Relaxed structures: Ge0.875Sn0.125/Si0.53125Ge0.46875 on Si0.5Ge0.5(001)

Each layer is strained to the substrate's lattice, and an alloy is one quasirandom cell.

A superlattice of the two layers (Ge64Si27Sn5), relaxed in r2SCAN:
96
Lattice="7.8362 0 0 0 7.8362 0 0 0 34.3529" pbc="T T T"
Ge 7.824 3.971 0.717
Ge 0.004 7.777 0.74
Ge 3.923 0.022 0.782
Ge 3.934 3.892 0.761
Ge 1.943 3.947 2.143
Ge 5.897 3.93 2.211
Ge 1.947 7.804 2.202
Ge 5.899 7.815 2.215
Ge 1.868 1.986 3.534
Ge 5.976 1.955 3.627
Ge 1.981 5.843 3.659
Ge 5.865 5.871 3.7
Ge 0.053 1.981 5.113
Sn 3.875 1.976 5.109
Ge 0.025 5.852 5.098
Ge 3.901 5.842 5.172
Ge 0.105 7.822 6.501
Ge 0.029 3.931 6.599
Ge 3.792 7.761 6.629
Ge 3.905 3.971 6.727
Sn 5.906 0.051 8.045
Ge 5.924 3.899 8.067
Ge 1.906 7.793 8.136
Ge 1.927 3.952 8.15
Ge 1.877 1.953 9.539
Ge 5.98 2.058 9.612
Ge 1.933 5.875 9.669
Sn 5.875 5.813 9.761
Ge 0.029 1.981 11.128
Sn 3.909 1.977 11.124
Ge 0.103 5.864 11.238
Ge 3.794 5.862 11.249
Ge 0.019 0.011 12.609
Ge 0.045 3.913 12.647
Ge 3.871 3.974 12.746
Ge 3.898 7.78 12.71
Ge 5.904 3.954 14.09
Ge 1.928 7.834 14.122
Ge 5.906 7.802 14.087
Ge 1.928 3.925 14.174
Ge 1.888 1.947 15.545
Ge 5.944 1.959 15.48
Ge 1.939 5.893 15.605
Ge 5.893 5.879 15.599
Ge 7.821 1.955 17.012
Sn 3.931 1.952 17.081
Ge -0.001 5.883 17.057
Ge 3.913 5.886 17.057
Ge 0.013 0.012 18.485
Ge 0.017 3.909 18.475
Si 3.899 4.02 18.539
Si 3.903 7.735 18.562
Si 1.974 3.935 19.88
Ge 5.859 3.939 19.907
Si 1.968 7.819 19.893
Ge 5.866 7.814 19.927
Si 1.997 1.964 21.209
Si 1.921 5.871 21.243
Si 5.839 1.965 21.277
Si 5.911 5.869 21.319
Ge 0.017 1.986 22.595
Si 3.899 1.961 22.623
Si 0.018 5.85 22.636
Ge 3.897 5.876 22.637
Si 3.886 0.031 23.994
Si 0.032 3.937 24.006
Si 3.886 3.887 23.994
Ge 0.032 7.814 24.007
Si 1.991 0.004 25.381
Ge 5.842 0.004 25.383
Si 1.966 3.914 25.357
Ge 5.87 3.914 25.357
Ge 1.944 1.964 26.756
Ge 5.893 1.965 26.819
Ge 2.004 5.871 26.751
Ge 5.834 5.87 26.815
Si 0.021 1.96 28.172
Ge 3.897 1.966 28.225
Ge 0.02 5.875 28.173
Si 3.897 5.869 28.224
Ge 0.039 0.032 29.578
Ge 0.038 3.885 29.583
Si 3.885 3.943 29.591
Si 3.884 7.809 29.573
Si 1.992 0.001 30.977
Ge 5.847 0.003 30.953
Si 1.989 3.913 30.986
Ge 5.85 3.912 30.968
Si 2.001 1.954 32.328
Si 1.951 5.878 32.312
Si 5.893 5.882 32.329
Si 5.843 1.95 32.352
Si 0.001 5.881 33.646
Ge 0.004 1.95 33.69
Si 3.921 1.952 33.715
Ge 3.925 5.881 33.7
